Relaxed structures from a DFT study of CoCp(CO)2 adsorbed on dried amorphous SiO2, with strained, exposed Si and 1.4 free OH per nm²

They can include metastable forms and reference structures, such as a clean host or a free molecule. Learned potentials proposed many of the starting structures, and made any amorphous part.

A slab (C7CoH13O60Si29), relaxed in r2SCAN+rVV10 with the first 34 atoms held:
110
Lattice="12.0481 0 0 -0.1842 12.0409 0 0 0 31" pbc="T T F"
H 6.495 8.504 5
H 1.397 2.37 5.221
H 5.891 4.253 5.189
H 11.44 11.547 5.236
O 0.269 11.591 5.618
O 0.771 2.226 5.933
O 8.161 3.645 6.092
H 10.633 4.226 6.212
Si 6.606 3.958 6.436
Si 6.571 8.685 6.449
Si 0.771 0.764 6.654
O 7.192 10.182 6.744
H 2.94 4.14 6.884
Si 9.444 3.98 7.027
O 5.941 2.668 7.147
O 7.549 7.546 7.092
O 5.076 8.57 7.086
O 2.237 0.405 7.21
O 6.488 5.182 7.481
O 9.145 0.083 7.704
O 11.695 0.874 7.784
O 9.067 5.368 7.81
O 3.884 10.753 7.875
O 9.703 2.679 7.951
Si 7.654 6.183 7.968
Si 7.948 10.878 8
Si 3.326 0.06 8.346
Si 10.2 1.178 8.301
Si 4.285 9.267 8.312
O 8.806 9.659 8.647
O 2.967 8.441 8.835
O 6.863 11.426 9.101
O 5.329 9.28 9.562
O 2.308 11.819 9.685
Si 2.982 4.282 8.361
O 3.068 5.876 8.529
Si 5.35 2.501 8.631
O 4.487 1.139 8.657
O 4.34 3.689 9.013
O 1.749 3.623 9.214
O 7.389 6.415 9.549
O 6.648 2.64 9.578
Si 2.872 7.038 9.604
O 10.423 1.046 9.878
Si 9.16 9.52 10.248
O 1.421 6.792 10.288
O 10.639 10.077 10.572
O 9.196 3.21 10.657
O 4.11 7.119 10.662
Si 7.111 11.62 10.686
Si 7.717 2.545 10.763
Si 1.367 3.292 10.769
O 9.027 8 10.778
O 8.072 0.972 10.934
O 11.818 3.083 10.905
Si 10.46 2.211 10.999
Si 7.739 7.033 11.002
Si 5.05 8.425 10.954
O 8.064 10.385 11.081
Si 2.045 0.283 11.164
O 2.116 1.92 11.248
O 6.467 7.909 11.517
O 0.332 11.89 11.476
O 1.767 4.602 11.686
O 5.834 11.816 11.673
Si 1.212 6.145 11.763
Si 11.356 10.695 11.894
O 4.289 9.369 12.016
O 7.054 3.105 12.099
O 8.059 5.928 12.137
O 11.737 6.114 12.332
O 2.83 11.632 12.271
O 10.324 1.484 12.415
O 0.27 9.514 12.481
O 1.956 7.262 12.711
O 10.201 11.174 12.941
Si 3.617 10.427 13.034
Si 6.282 0.049 13.296
Si 9.406 0.471 13.421
Si 1.21 8.555 13.388
O 7.703 11.695 13.464
Si 7.406 2.734 13.64
Si 8.221 5.734 13.753
O 6.19 1.593 13.889
Si 11.393 6.356 13.924
O 2.457 9.554 13.879
O 4.854 11.151 13.888
H 11.781 1.695 14.12
O 8.73 1.918 14.071
O 9.793 6.11 14.1
O 7.684 4.249 14.237
O 0.068 7.797 14.346
O 7.29 6.756 14.595
H 7.579 7.671 14.631
H 0.586 11.336 14.737
H 11.856 4.368 14.806
O 0.121 5.273 14.863
C 11.764 1.228 15.092
O 9.318 9.286 15.218
C 9.659 10.356 15.43
C 0.086 12.004 15.422
Co 10.101 11.986 15.83
C 8.678 0.333 16.334
C 11.171 1.744 16.278
H 10.611 2.664 16.358
O 7.623 0.568 16.702
C -0.104 11.77 16.826
C 11.429 0.826 17.355
H 0.202 10.884 17.359
H 11.093 0.942 18.374

A slab (C7CoH13O60Si29), relaxed in r2SCAN+rVV10 with the first 34 atoms held:
110
Lattice="12.0481 0 0 -0.1842 12.0409 0 0 0 31" pbc="T T F"
H 6.495 8.504 5
H 1.397 2.37 5.221
H 5.891 4.253 5.189
H 11.44 11.547 5.236
O 0.269 11.591 5.618
O 0.771 2.226 5.933
O 8.161 3.645 6.092
H 10.633 4.226 6.212
Si 6.606 3.958 6.436
Si 6.571 8.685 6.449
Si 0.771 0.764 6.654
O 7.192 10.182 6.744
H 2.94 4.14 6.884
Si 9.444 3.98 7.027
O 5.941 2.668 7.147
O 7.549 7.546 7.092
O 5.076 8.57 7.086
O 2.237 0.405 7.21
O 6.488 5.182 7.481
O 9.145 0.083 7.704
O 11.695 0.874 7.784
O 9.067 5.368 7.81
O 3.884 10.753 7.875
O 9.703 2.679 7.951
Si 7.654 6.183 7.968
Si 7.948 10.878 8
Si 3.326 0.06 8.346
Si 10.2 1.178 8.301
Si 4.285 9.267 8.312
O 8.806 9.659 8.647
O 2.967 8.441 8.835
O 6.863 11.426 9.101
O 5.329 9.28 9.562
O 2.308 11.819 9.685
Si 2.98 4.292 8.357
O 3.06 5.883 8.529
Si 5.342 2.506 8.635
O 4.483 1.143 8.653
O 4.338 3.699 9.005
O 1.751 3.627 9.207
O 7.387 6.405 9.55
O 6.595 2.639 9.646
Si 2.862 7.043 9.608
O 10.463 1.07 9.869
O 1.405 6.812 10.281
Si 9.112 9.521 10.276
O 9.174 3.239 10.542
O 4.096 7.126 10.667
O 10.528 10.158 10.729
Si 7.074 11.62 10.681
Si 7.737 2.514 10.758
Si 1.369 3.32 10.765
O 9.012 7.991 10.782
O 8.117 0.934 10.861
Si 10.457 2.289 10.923
O 11.812 3.146 10.878
Si 7.734 7.003 11.012
Si 5.052 8.419 10.956
O 7.958 10.336 11.084
Si 2.029 0.289 11.162
O 2.095 1.932 11.246
O 6.458 7.875 11.527
O 0.315 11.906 11.5
O 5.796 11.918 11.645
O 1.766 4.631 11.673
Si 1.194 6.174 11.76
O 4.318 9.39 12.014
Si 11.341 10.748 12.013
O 8.059 5.887 12.138
O 7.226 2.965 12.193
O 10.218 1.582 12.336
O 11.726 6.137 12.333
O 2.83 11.641 12.258
O 0.23 9.547 12.561
O 1.944 7.291 12.703
O 4.779 4.865 12.896
Si 3.608 10.43 13.027
O 10.26 11.319 13.146
Si 9.336 0.512 13.23
Si 6.269 0.069 13.277
O 7.699 11.699 13.322
Si 1.199 8.568 13.43
H 3.464 1.695 13.85
Si 7.545 2.649 13.752
C 4.136 4.58 13.805
Si 8.236 5.693 13.761
Si 11.371 6.35 13.934
O 2.47 9.556 13.868
O 4.854 11.174 13.867
O 6.261 1.569 13.984
O 9.761 6.203 14.096
O 8.819 1.733 14.245
H 0.958 2.593 14.299
O 7.853 4.166 14.281
H 7.189 7.551 14.434
O 0.08 7.776 14.367
O 7.184 6.604 14.585
C 3.103 2.13 14.768
O 11.966 5.148 14.834
H 0.883 5.037 14.879
C 1.78 2.608 14.997
Co 3.198 4.137 15.176
C 3.078 5.77 15.692
C 3.88 2.317 15.962
O 3.007 6.876 16.006
H 4.913 2.041 16.084
C 1.76 3.155 16.303
H 0.915 3.635 16.772
C 3.057 2.963 16.9
H 3.346 3.289 17.887

A slab (C7CoH13O60Si29), relaxed in r2SCAN+rVV10 with the first 34 atoms held:
110
Lattice="12.0481 0 0 -0.1842 12.0409 0 0 0 31" pbc="T T F"
H 6.495 8.504 5
H 1.397 2.37 5.221
H 5.891 4.253 5.189
H 11.44 11.547 5.236
O 0.269 11.591 5.618
O 0.771 2.226 5.933
O 8.161 3.645 6.092
H 10.633 4.226 6.212
Si 6.606 3.958 6.436
Si 6.571 8.685 6.449
Si 0.771 0.764 6.654
O 7.192 10.182 6.744
H 2.94 4.14 6.884
Si 9.444 3.98 7.027
O 5.941 2.668 7.147
O 7.549 7.546 7.092
O 5.076 8.57 7.086
O 2.237 0.405 7.21
O 6.488 5.182 7.481
O 9.145 0.083 7.704
O 11.695 0.874 7.784
O 9.067 5.368 7.81
O 3.884 10.753 7.875
O 9.703 2.679 7.951
Si 7.654 6.183 7.968
Si 7.948 10.878 8
Si 3.326 0.06 8.346
Si 10.2 1.178 8.301
Si 4.285 9.267 8.312
O 8.806 9.659 8.647
O 2.967 8.441 8.835
O 6.863 11.426 9.101
O 5.329 9.28 9.562
O 2.308 11.819 9.685
Si 2.989 4.28 8.364
O 3.058 5.874 8.54
Si 5.355 2.498 8.63
O 4.486 1.141 8.656
O 4.354 3.694 9.014
O 1.763 3.612 9.217
O 7.381 6.416 9.546
O 6.668 2.619 9.56
Si 2.862 7.041 9.611
O 10.416 1.051 9.881
Si 9.156 9.516 10.248
O 1.415 6.8 10.308
O 10.634 10.069 10.568
O 9.198 3.202 10.697
O 4.102 7.121 10.667
Si 7.111 11.617 10.687
Si 7.718 2.536 10.763
Si 1.373 3.287 10.772
O 9.022 7.994 10.777
O 11.822 3.092 10.885
O 8.078 0.965 10.952
Si 10.477 2.208 11.013
Si 7.736 7.029 10.998
Si 5.048 8.425 10.953
O 8.054 10.374 11.08
Si 2.04 0.277 11.164
O 2.114 1.913 11.253
O 0.326 11.874 11.449
O 6.456 7.889 11.524
O 1.777 4.6 11.685
O 5.828 11.817 11.666
Si 1.213 6.137 11.78
Si 11.355 10.687 11.889
O 4.302 9.363 12.028
O 7.003 3.106 12.072
O 8.055 5.908 12.12
O 2.838 11.62 12.254
O 10.385 1.473 12.432
O 11.746 6.094 12.372
O 0.276 9.505 12.463
O 1.957 7.252 12.734
O 10.187 11.148 12.938
Si 3.614 10.427 13.033
Si 6.28 0.049 13.287
Si 9.422 0.479 13.399
Si 1.21 8.562 13.386
O 7.703 11.705 13.455
Si 7.372 2.74 13.609
Si 8.224 5.737 13.735
O 6.168 1.593 13.888
O 2.465 9.544 13.877
O 4.857 11.15 13.889
O 8.7 1.924 13.996
Si 11.385 6.357 13.955
O 9.778 6.111 14.115
O 7.651 4.255 14.215
O 0.056 7.817 14.346
O 0.966 0.346 14.44
H 6.437 6.884 14.414
O 7.387 6.869 14.545
H 8.71 10.04 14.818
O 0.079 5.306 14.943
C 11.996 0.267 14.95
H 11.625 4.525 15.187
C 9.127 10.475 15.711
Co 10.494 0.174 15.799
H 11.124 9.5 15.83
C 10.405 1.888 15.953
O 10.432 3.023 16.109
C 10.411 10.192 16.257
H 7.564 11.923 16.364
C 8.524 11.459 16.529
C 10.578 10.951 17.459
C 9.421 11.741 17.619
H 11.449 10.952 18.095
H 9.432 0.423 18.401

A slab (C7CoH13O60Si29), relaxed in r2SCAN+rVV10 with the first 34 atoms held:
110
Lattice="12.0481 0 0 -0.1842 12.0409 0 0 0 31" pbc="T T F"
H 6.495 8.504 5
H 1.397 2.37 5.221
H 5.891 4.253 5.189
H 11.44 11.547 5.236
O 0.269 11.591 5.618
O 0.771 2.226 5.933
O 8.161 3.645 6.092
H 10.633 4.226 6.212
Si 6.606 3.958 6.436
Si 6.571 8.685 6.449
Si 0.771 0.764 6.654
O 7.192 10.182 6.744
H 2.94 4.14 6.884
Si 9.444 3.98 7.027
O 5.941 2.668 7.147
O 7.549 7.546 7.092
O 5.076 8.57 7.086
O 2.237 0.405 7.21
O 6.488 5.182 7.481
O 9.145 0.083 7.704
O 11.695 0.874 7.784
O 9.067 5.368 7.81
O 3.884 10.753 7.875
O 9.703 2.679 7.951
Si 7.654 6.183 7.968
Si 7.948 10.878 8
Si 3.326 0.06 8.346
Si 10.2 1.178 8.301
Si 4.285 9.267 8.312
O 8.806 9.659 8.647
O 2.967 8.441 8.835
O 6.863 11.426 9.101
O 5.329 9.28 9.562
O 2.308 11.819 9.685
Si 2.979 4.295 8.354
O 3.08 5.887 8.519
Si 5.342 2.505 8.635
O 4.486 1.14 8.651
O 4.331 3.693 9.007
O 1.741 3.648 9.204
O 7.395 6.404 9.554
Si 2.868 7.04 9.601
O 6.589 2.654 9.652
O 10.467 1.079 9.868
O 1.408 6.793 10.264
Si 9.11 9.53 10.275
O 9.169 3.246 10.546
O 4.1 7.121 10.668
O 10.522 10.18 10.715
Si 7.069 11.623 10.682
O 8.114 0.938 10.846
Si 7.734 2.516 10.761
Si 1.366 3.324 10.761
O 9.017 8 10.786
Si 10.455 2.295 10.925
O 11.809 3.158 10.883
Si 7.744 7.009 11.014
Si 5.05 8.422 10.957
O 7.95 10.335 11.083
Si 2.035 0.296 11.164
O 2.096 1.94 11.228
O 6.454 7.864 11.532
O 0.318 11.917 11.498
O 5.794 11.927 11.645
O 1.784 4.631 11.677
Si 1.204 6.175 11.753
O 4.308 9.394 12.002
Si 11.34 10.759 12
O 8.08 5.9 12.15
O 7.223 2.961 12.203
O 10.205 1.581 12.332
O 11.742 6.128 12.337
O 2.835 11.649 12.254
O 0.219 9.543 12.529
O 1.946 7.313 12.674
Si 3.611 10.438 13.025
O 10.265 11.316 13.143
Si 9.339 0.505 13.233
Si 6.265 0.072 13.28
O 7.699 11.701 13.309
Si 1.197 8.586 13.405
H 5.017 4.689 13.743
Si 7.556 2.627 13.762
Si 8.294 5.669 13.764
H 2.472 3.839 13.903
Si 11.429 6.343 13.947
O 2.45 9.58 13.855
O 4.856 11.171 13.864
O 6.269 1.565 13.997
O 9.827 6.126 14.111
O 8.831 1.716 14.259
O 7.89 4.146 14.277
H 7.094 7.484 14.39
O 0.095 7.794 14.36
C 4.506 4.386 14.645
O 7.251 6.565 14.616
C 3.158 3.952 14.726
O 0.086 5.194 14.843
O 4.738 8.067 14.864
H 0.99 5.392 15.137
C 4.2 7.125 15.25
Co 3.485 5.69 15.856
C 5.084 4.362 15.967
C 2.879 3.731 16.102
H 6.09 4.664 16.211
H 1.926 3.43 16.51
C 2.363 6.534 16.849
C 4.08 3.955 16.861
O 1.636 7.116 17.523
H 4.173 3.868 17.932

A slab (C7CoH13O60Si29), relaxed in r2SCAN+rVV10 with the first 34 atoms held:
110
Lattice="12.0481 0 0 -0.1842 12.0409 0 0 0 31" pbc="T T F"
H 6.495 8.504 5
H 1.397 2.37 5.221
H 5.891 4.253 5.189
H 11.44 11.547 5.236
O 0.269 11.591 5.618
O 0.771 2.226 5.933
O 8.161 3.645 6.092
H 10.633 4.226 6.212
Si 6.606 3.958 6.436
Si 6.571 8.685 6.449
Si 0.771 0.764 6.654
O 7.192 10.182 6.744
H 2.94 4.14 6.884
Si 9.444 3.98 7.027
O 5.941 2.668 7.147
O 7.549 7.546 7.092
O 5.076 8.57 7.086
O 2.237 0.405 7.21
O 6.488 5.182 7.481
O 9.145 0.083 7.704
O 11.695 0.874 7.784
O 9.067 5.368 7.81
O 3.884 10.753 7.875
O 9.703 2.679 7.951
Si 7.654 6.183 7.968
Si 7.948 10.878 8
Si 3.326 0.06 8.346
Si 10.2 1.178 8.301
Si 4.285 9.267 8.312
O 8.806 9.659 8.647
O 2.967 8.441 8.835
O 6.863 11.426 9.101
O 5.329 9.28 9.562
O 2.308 11.819 9.685
Si 2.919 4.263 8.379
Si 5.334 2.518 8.624
O 3.006 5.857 8.571
O 4.498 1.136 8.658
O 4.287 3.671 9.015
O 1.682 3.581 9.231
O 6.655 2.746 9.526
O 7.388 6.439 9.54
Si 2.862 7.044 9.633
O 10.361 1.001 9.887
Si 9.186 9.56 10.245
O 1.449 6.79 10.382
O 10.716 9.989 10.521
Si 7.681 2.641 10.748
O 4.118 7.136 10.67
Si 7.111 11.671 10.684
Si 1.322 3.214 10.795
O 9.213 3.194 10.758
O 9.018 8.05 10.78
O 7.966 1.068 10.92
O 11.796 2.902 11.032
Si 7.743 7.076 10.978
Si 5.057 8.442 10.955
Si 10.393 2.086 11.088
O 8.165 10.51 11.092
Si 2.08 0.261 11.168
O 2.144 1.886 11.259
O 0.375 11.798 11.387
O 6.474 7.933 11.516
O 5.8 11.835 11.643
O 1.734 4.518 11.697
Si 11.696 10.402 11.729
Si 1.238 6.067 11.824
O 6.95 3.303 12.007
O 0.735 9.239 12.019
O 4.358 9.395 12.039
O 8.075 5.97 12.096
O 2.853 11.609 12.265
O 11.747 6.078 12.356
O 10.145 1.264 12.474
O 2.055 7.047 12.856
Si 3.637 10.431 13.049
O 10.715 10.63 13.061
Si 6.16 0.209 13.245
Si 1.366 8.467 13.315
O 7.578 11.954 13.497
Si 7.167 3.008 13.578
Si 9.148 0.832 13.734
Si 8.176 5.912 13.719
O 6.013 1.787 13.772
Si 11.367 6.439 13.915
O 2.569 9.457 13.875
O 4.825 11.249 13.894
O 8.529 2.314 14.091
O 9.755 6.192 14.091
C 11.287 11.247 14.14
O 7.38 4.528 14.193
O 0.038 7.934 14.184
O 0.439 11.275 14.261
H 6.47 7.156 14.423
O 7.429 7.15 14.458
H 8.372 9.783 14.938
O 0.077 5.481 14.977
H 11.811 4.58 15.095
C 11.089 1.424 15.442
O 11.615 2.446 15.436
Co 10.09 11.963 15.418
C 8.86 10.334 15.727
H 10.816 9.268 15.927
C 10.153 10.051 16.267
H 7.374 11.92 16.262
C 8.336 11.46 16.427
C 10.44 11.012 17.264
C 9.312 11.887 17.361
H 11.359 11.092 17.823
H 9.413 0.699 18.016
